Relaxed surfaces of PrIrAl6 (P4/mmm)

Miller indices refer to the conventional cell with roughly a = 4.3 Å, c = 8.4 Å. A slab's termination, or an adsorbate's site, needn't be the most stable one. Unless it was free, the lattice is the bulk crystal's, which may come from another functional.

A (102) slab (24 Al, 4 Ir and 4 Pr atoms), relaxed in r2SCAN with the first 14 atoms held:
32
Lattice="4.2596 0 0 0 12.0064 0 0 0 26.4983" pbc="T T F"
Al 2.13 8.351 11.132
Al 0 2.43 11.214
Pr 0 5.962 11.748
Ir 0 11.965 11.748
Al 0 9.493 12.282
Al 2.13 3.572 12.365
Al 2.13 0.919 12.715
Al 2.13 7.982 13.783
Al 2.13 5.329 14.134
Al 0 11.414 14.216
Pr 0 2.939 14.75
Ir 0 8.942 14.75
Al 0 6.471 15.284
Al 2.13 0.55 15.366
Al 2.13 11.291 7.968
Al 2.13 1.987 8.168
Al 0 5.455 8.409
Ir 0 3.044 8.881
Pr 0 9.253 9.013
Al 2.13 6.793 9.091
Al 0 0.499 9.192
Al 2.13 4.161 9.714
Al 2.13 11.047 10.738
Al 2.13 9.86 15.761
Al 2.13 4.74 16.784
Al 0 8.402 17.306
Al 2.13 2.108 17.407
Pr 0 11.655 17.485
Ir 0 5.857 17.617
Al 0 3.446 18.089
Al 2.13 6.913 18.33
Al 2.13 9.616 18.531

A (001) slab (24 Al, 4 Ir and 4 Pr atoms), relaxed in r2SCAN with the first 18 atoms held:
32
Lattice="4.2596 0 0 0 8.5191 0 0 0 32.4807" pbc="T T F"
Ir 0 0 12.01
Ir 0 4.26 12.01
Al 2.13 0 13.373
Al 0 2.13 13.373
Al 2.13 4.26 13.373
Al 0 6.389 13.373
Al 2.13 2.13 14.994
Al 2.13 6.389 14.994
Pr 0 0 16.24
Pr 0 4.26 16.24
Al 2.13 2.13 17.487
Al 2.13 6.389 17.487
Al 2.13 0 19.108
Al 0 2.13 19.108
Al 2.13 4.26 19.108
Al 0 6.389 19.108
Ir 0 0 20.471
Ir 0 4.26 20.471
Pr 0 0 8.271
Al 2.13 2.214 8.834
Al 2.13 6.305 8.834
Al 0 2.187 10.591
Al 2.13 4.26 10.626
Al 0 6.332 10.591
Al 2.13 0 10.65
Al 2.13 4.26 21.83
Al 2.13 0 21.854
Al 0 2.072 21.889
Al 0 6.447 21.889
Al 2.13 2.046 23.647
Al 2.13 6.473 23.647
Pr 0 4.26 24.21

A (101) slab (36 Al, 6 Ir and 6 Pr atoms), relaxed in r2SCAN with the first 18 atoms held:
48
Lattice="4.2596 0 0 0 18.9443 0 0 0 26.9737" pbc="T T F"
Pr 0 7.557 11.585
Pr 0 17.029 11.585
Al 0 4.038 12.197
Al 0 13.51 12.197
Al 2.13 0.646 12.874
Al 2.13 5.485 12.926
Al 2.13 10.118 12.874
Al 2.13 14.958 12.926
Ir 0 1.863 13.487
Ir 0 11.335 13.487
Al 2.13 7.712 14.047
Al 2.13 17.184 14.047
Al 2.13 3.08 14.1
Al 2.13 12.552 14.1
Al 0 9.16 14.776
Al 0 18.632 14.776
Pr 0 5.641 15.389
Pr 0 15.113 15.389
Pr 0 0.406 8.061
Al 0 15.462 8.534
Al 0 5.821 8.593
Al 2.13 16.973 8.719
Al 2.13 7.333 8.876
Al 2.13 2.592 9.056
Al 2.13 12.165 9.396
Ir 0 3.675 9.723
Ir 0 13.355 9.791
Al 2.13 9.573 10.117
Al 2.13 0.079 10.241
Al 2.13 14.689 10.228
Al 2.13 5.007 10.289
Al 0 11.042 10.931
Al 0 1.538 11.022
Al 0 2.188 15.951
Al 0 11.628 16.043
Al 2.13 3.647 16.733
Al 2.13 7.981 16.746
Al 2.13 17.663 16.685
Al 2.13 13.097 16.856
Ir 0 9.315 17.182
Ir 0 0.051 17.25
Al 2.13 10.505 17.577
Al 2.13 1.133 17.918
Al 2.13 15.337 18.097
Al 2.13 5.697 18.254
Al 0 7.208 18.44
Al 0 16.849 18.381
Pr 0 3.319 18.913

A (103) slab (30 Al, 5 Ir and 5 Pr atoms), relaxed in r2SCAN with the first 13 atoms held:
40
Lattice="4.2596 0 0 0 15.3255 0 0 0 27.4141" pbc="T T F"
Al 2.13 7.134 12.483
Pr 0 4.67 12.619
Al 2.13 14.861 12.58
Al 2.13 9.805 12.659
Al 2.13 2.206 12.756
Al 0 8.029 13.835
Ir 0 10.557 13.795
Al 0 13.085 13.755
Al 2.13 3.583 14.834
Al 2.13 11.31 14.931
Pr 0 1.119 14.971
Al 2.13 6.253 15.01
Al 2.13 13.98 15.107
Al 2.13 14.136 7.586
Al 2.13 8.763 8.268
Pr 0 11.947 8.267
Al 2.13 1.433 8.376
Al 0 15.108 9.028
Al 0 4.805 9.224
Ir 0 2.349 9.276
Al 2.13 6.119 10.022
Al 2.13 10.656 10.081
Al 2.13 13.392 10.248
Al 2.13 3.33 10.255
Pr 0 8.404 10.606
Al 0 1.259 11.447
Ir 0 14.076 11.413
Al 0 11.576 11.499
Al 0 4.436 16.154
Ir 0 7.037 16.189
Al 0 9.624 16.186
Pr 0 12.757 17.025
Al 2.13 7.976 17.091
Al 2.13 2.6 17.26
Al 2.13 15.237 17.384
Al 2.13 10.564 17.663
Al 0 5.911 18.305
Al 0 1.065 18.418
Ir 0 3.535 18.543
Al 2.13 3.843 19.598
